Relaxed surfaces of YOF (R-3m)

Miller indices refer to the conventional cell with roughly a = 3.8 Å, c = 18.9 Å. A slab's termination, or an adsorbate's site, needn't be the most stable one. Unless it was free, the lattice is the bulk crystal's, which may come from another functional.

A (0001) slab (4 F, 4 O and 4 Y atoms), relaxed in r2SCAN:
12
Lattice="3.7967 0 0 -1.8984 3.2881 0 0 0 26.5335" pbc="T T F"
F 0 0 7.653
Y 1.898 1.096 8.715
O 0 2.192 9.279
O 1.898 1.096 10.964
Y 0 2.192 11.527
F 0 0 12.577
F 0 2.192 13.956
Y 0 0 15.006
O 1.898 1.096 15.569
O 0 0 17.254
Y 1.898 1.096 17.818
F 0 2.192 18.881
